Relaxed point defects in Ti2GeSi3 (Pmmn)

Each is one defect in a periodic cell, named by the atoms that it adds and removes. Nearby atoms may have rearranged, and its site needn't be the most stable one. Unless it was free, the lattice is the bulk crystal's, which may come from another functional.

Sn in place of one Ti atom (Ge16Si48SnTi31), relaxed in r2SCAN:
96
Lattice="7.1059 -7.164 0 0 -14.3279 0 0 -28.6558 -13.816" pbc="T T T"
Sn 0.888 -27.76 -11.977
Ti 4.458 -42.088 -11.847
Ti 0.888 -38.506 -11.836
Ti 4.441 -38.506 -11.823
Ti 0.888 -34.924 -11.835
Ti 4.424 -34.924 -11.847
Ti 0.888 -31.342 -11.836
Ti 4.441 -31.342 -11.823
Ge 6.22 -40.291 -11.15
Ge 2.663 -36.721 -11.15
Ge 6.168 -36.741 -11.065
Ge 2.663 -33.127 -11.15
Ge 6.168 -33.107 -11.065
Ge 2.715 -29.577 -11.065
Ge 6.22 -29.557 -11.15
Ge 2.715 -25.943 -11.065
Si 2.663 -34.924 -9.483
Si 6.219 -27.76 -9.483
Si 6.208 -38.524 -9.433
Si 6.204 -34.924 -9.387
Si 2.675 -31.36 -9.433
Si 6.208 -31.325 -9.433
Si 2.678 -27.76 -9.387
Si 2.675 -24.161 -9.433
Ti 4.426 -36.71 -8.851
Ti 0.888 -33.139 -8.874
Ti 4.426 -33.138 -8.851
Ti 4.456 -29.546 -8.851
Ti 4.456 -25.974 -8.851
Ti 0.888 -22.381 -8.874
Ti 0.888 -29.576 -8.844
Ti 0.888 -25.945 -8.844
Si 6.21 -33.135 -6.883
Si 4.441 -31.342 -6.887
Si 6.222 -29.554 -6.888
Si 2.672 -29.55 -6.883
Si 0.888 -27.76 -6.889
Si 4.452 -27.76 -6.886
Si 2.672 -25.971 -6.883
Si 6.222 -25.966 -6.888
Si 0.888 -24.189 -6.894
Si 4.441 -24.178 -6.887
Si 2.66 -22.391 -6.888
Si 6.21 -22.386 -6.883
Si 0.888 -20.596 -6.896
Si 4.43 -20.596 -6.886
Si 2.66 -18.802 -6.888
Si 0.888 -17.004 -6.894
Ti 6.224 -27.76 -4.915
Ti 2.667 -24.179 -4.914
Ti 6.215 -24.177 -4.914
Ti 2.658 -20.596 -4.915
Ti 6.215 -20.596 -4.915
Ti 2.667 -17.014 -4.914
Ti 6.215 -17.015 -4.914
Ti 2.667 -13.432 -4.915
Si 0.888 -22.387 -4.358
Si 0.888 -18.806 -4.358
Si 0.888 -15.225 -4.363
Si 0.888 -11.639 -4.363
Si 4.446 -25.968 -4.348
Si 4.437 -22.388 -4.348
Si 4.437 -18.804 -4.348
Si 4.446 -15.224 -4.348
Ge 4.441 -24.178 -2.66
Ge 0.888 -20.596 -2.673
Ge 4.432 -20.596 -2.665
Ge 0.888 -17.02 -2.675
Ge 4.441 -17.014 -2.66
Ge 0.888 -13.432 -2.686
Ge 4.45 -13.432 -2.665
Ge 0.888 -9.844 -2.675
Ti 6.213 -22.396 -2.033
Ti 2.66 -18.807 -2.019
Ti 6.213 -18.797 -2.033
Ti 2.67 -15.232 -2.033
Ti 6.222 -15.222 -2.019
Ti 2.67 -11.633 -2.033
Ti 6.222 -11.643 -2.019
Ti 2.66 -8.058 -2.019
Si 6.108 -20.596 -0.13
Si 0.888 -15.322 -0.115
Si 2.774 -13.432 -0.13
Si 0.888 -11.542 -0.115
Si 4.426 -18.795 -0.018
Si 2.675 -17.023 -0.015
Si 6.208 -17.006 -0.015
Si 4.456 -15.234 -0.018
Si 6.223 -13.432 -0.025
Si 4.456 -11.631 -0.018
Si 6.208 -9.859 -0.015
Si 2.675 -9.842 -0.015
Si 0.888 -8.062 -0.023
Si 4.426 -8.07 -0.018
Si 2.66 -6.268 -0.025
Si 0.888 -4.475 -0.023

Sn in place of one Ge atom (Ge15Si48SnTi32), relaxed in r2SCAN:
96
Lattice="7.1059 -7.164 0 0 -14.3279 0 0 -28.6558 -13.816" pbc="T T T"
Si 6.216 -45.663 -13.799
Si 4.448 -43.884 -13.8
Si 2.677 -42.088 -13.806
Si 6.218 -42.088 -13.809
Si 0.888 -40.283 -13.804
Si 4.448 -40.293 -13.8
Si 2.666 -38.499 -13.799
Si 6.216 -38.513 -13.799
Si 0.888 -36.716 -13.81
Si 4.435 -36.72 -13.8
Si 2.664 -34.924 -13.809
Si 6.206 -34.924 -13.806
Si 0.888 -33.133 -13.81
Si 4.435 -33.129 -13.8
Si 2.666 -31.349 -13.799
Si 0.888 -29.566 -13.804
Ti 4.443 -42.088 -11.81
Ti 0.888 -38.502 -11.808
Ti 4.441 -38.506 -11.803
Ti 0.888 -34.924 -11.818
Ti 4.439 -34.924 -11.81
Ti 0.888 -31.346 -11.808
Ti 4.441 -31.342 -11.803
Ti 0.888 -27.76 -11.824
Ge 6.219 -40.3 -11.156
Ge 2.664 -36.713 -11.156
Ge 6.218 -36.715 -11.16
Ge 2.664 -33.136 -11.156
Ge 6.218 -33.133 -11.16
Ge 2.664 -29.551 -11.16
Ge 6.219 -29.549 -11.156
Ge 2.664 -25.969 -11.16
Si 6.218 -38.507 -9.475
Si 2.665 -34.924 -9.47
Si 6.218 -34.924 -9.477
Si 2.665 -31.343 -9.475
Si 6.218 -31.342 -9.475
Si 2.664 -27.76 -9.477
Si 6.218 -27.76 -9.47
Si 2.665 -24.178 -9.475
Ti 4.441 -36.716 -8.894
Ti 0.888 -33.135 -8.891
Ti 4.441 -33.133 -8.894
Ti 0.888 -29.554 -8.895
Ti 4.441 -29.552 -8.894
Ti 0.888 -25.967 -8.895
Ti 4.441 -25.969 -8.894
Ti 0.888 -22.385 -8.891
Si 6.217 -33.129 -6.919
Si 4.441 -31.342 -6.918
Si 2.666 -29.555 -6.919
Si 6.216 -29.548 -6.911
Si 0.888 -27.76 -6.931
Si 4.439 -27.76 -6.915
Si 2.666 -25.965 -6.919
Si 6.216 -25.973 -6.911
Si 0.888 -24.172 -6.92
Si 4.441 -24.178 -6.918
Si 2.666 -22.384 -6.911
Si 6.217 -22.391 -6.919
Si 0.888 -20.596 -6.911
Si 4.443 -20.596 -6.915
Si 2.666 -18.809 -6.911
Si 0.888 -17.021 -6.92
Ti 6.213 -20.596 -4.954
Ti 2.669 -13.432 -4.954
Ti 6.217 -27.76 -4.929
Ti 2.67 -24.166 -4.937
Ti 6.212 -24.191 -4.937
Ti 2.666 -20.596 -4.929
Ti 2.67 -17.027 -4.937
Ti 6.212 -17.002 -4.937
Si 0.888 -15.264 -4.447
Si 0.888 -11.601 -4.447
Si 4.438 -25.973 -4.34
Si 0.888 -22.38 -4.332
Si 4.445 -22.384 -4.34
Si 0.888 -18.813 -4.332
Si 4.445 -18.809 -4.34
Si 4.438 -15.22 -4.34
Ge 4.441 -24.178 -2.667
Ge 0.888 -17.007 -2.676
Ge 4.441 -17.014 -2.667
Ge 0.888 -9.858 -2.676
Ge 0.888 -20.596 -2.648
Ge 4.441 -20.596 -2.649
Sn 0.888 -13.432 -2.596
Ge 4.442 -13.432 -2.649
Ti 6.168 -22.444 -1.966
Ti 2.662 -18.804 -1.988
Ti 6.168 -18.749 -1.966
Ti 2.714 -15.28 -1.966
Ti 6.22 -15.225 -1.988
Ti 2.714 -11.585 -1.966
Ti 6.22 -11.64 -1.988
Ti 2.662 -8.061 -1.988

Sn in place of one Si atom (Ge16Si47SnTi32), relaxed in r2SCAN:
96
Lattice="7.1059 -7.164 0 0 -14.3279 0 0 -28.6558 -13.816" pbc="T T T"
Sn 0.888 -40.297 -13.813
Si 0.888 -36.71 -13.81
Si 0.888 -29.556 -13.81
Ti 4.442 -42.086 -11.817
Ti 4.442 -38.509 -11.817
Ti 0.888 -38.445 -11.761
Ti 0.888 -34.921 -11.817
Ti 4.44 -34.922 -11.817
Ti 0.888 -31.345 -11.817
Ti 4.44 -31.345 -11.817
Ti 0.888 -27.822 -11.761
Ge 6.218 -40.297 -11.154
Ge 2.664 -33.133 -11.154
Ge 2.675 -36.703 -11.144
Ge 6.207 -36.728 -11.144
Ge 6.226 -33.133 -11.137
Ge 2.675 -29.564 -11.144
Ge 6.207 -29.539 -11.144
Ge 2.657 -25.969 -11.137
Si 6.216 -38.51 -9.461
Si 2.666 -34.92 -9.461
Si 6.218 -34.928 -9.464
Si 2.666 -31.346 -9.461
Si 6.218 -31.338 -9.464
Si 2.665 -27.765 -9.464
Si 6.216 -27.756 -9.461
Si 2.665 -24.174 -9.464
Ti 4.441 -36.715 -8.884
Ti 0.888 -33.133 -8.887
Ti 4.441 -33.133 -8.884
Ti 0.888 -29.556 -8.885
Ti 4.441 -29.551 -8.884
Ti 0.888 -25.969 -8.885
Ti 4.441 -25.969 -8.884
Ti 0.888 -22.383 -8.885
Si 6.217 -33.133 -6.906
Si 4.441 -31.342 -6.91
Si 2.664 -29.552 -6.907
Si 6.218 -29.55 -6.907
Si 0.888 -27.762 -6.911
Si 4.442 -27.761 -6.91
Si 2.665 -25.969 -6.906
Si 6.219 -25.969 -6.906
Si 0.888 -24.177 -6.911
Si 4.442 -24.178 -6.91
Si 2.664 -22.386 -6.907
Si 6.218 -22.388 -6.907
Si 0.888 -20.596 -6.911
Si 4.441 -20.597 -6.91
Si 2.664 -18.805 -6.906
Si 0.888 -17.015 -6.911
Ti 6.221 -27.76 -4.932
Ti 2.666 -24.177 -4.934
Ti 6.221 -24.179 -4.932
Ti 2.662 -20.596 -4.932
Ti 6.216 -20.598 -4.934
Ti 2.662 -17.015 -4.932
Ti 6.216 -17.013 -4.934
Ti 2.666 -13.434 -4.934
Si 0.888 -22.386 -4.35
Si 4.441 -22.387 -4.365
Si 0.888 -15.224 -4.35
Si 4.441 -15.223 -4.365
Si 0.888 -11.641 -4.362
Si 4.445 -25.969 -4.345
Si 0.888 -18.805 -4.34
Si 4.437 -18.805 -4.345
Ge 4.456 -24.167 -2.673
Ge 0.888 -20.598 -2.658
Ge 4.426 -20.607 -2.673
Ge 0.888 -17.013 -2.658
Ge 4.426 -17.003 -2.673
Ge 0.888 -13.425 -2.68
Ge 4.456 -13.443 -2.673
Ge 0.888 -9.858 -2.68
Ti 6.158 -18.805 -2.055
Ti 2.724 -11.641 -2.055
Ti 6.22 -22.387 -1.998
Ti 2.66 -18.805 -1.998
Ti 2.663 -15.223 -1.998
Ti 6.22 -15.224 -1.998
Ti 6.223 -11.641 -1.998
Ti 2.663 -8.06 -1.998
Si 4.437 -18.805 -0.007
Si 6.146 -16.942 0.001
Si 4.441 -15.223 0.001
Si 2.737 -13.505 0.001
Si 6.223 -13.427 0
Si 4.446 -11.641 -0.007
Si 6.223 -9.856 0
Si 2.737 -9.778 0.001
Si 4.441 -8.059 0.001
Si 2.659 -6.263 0
Si 6.146 -6.341 0.001
Si 0.888 -4.477 0.001
Si 2.659 -2.692 0
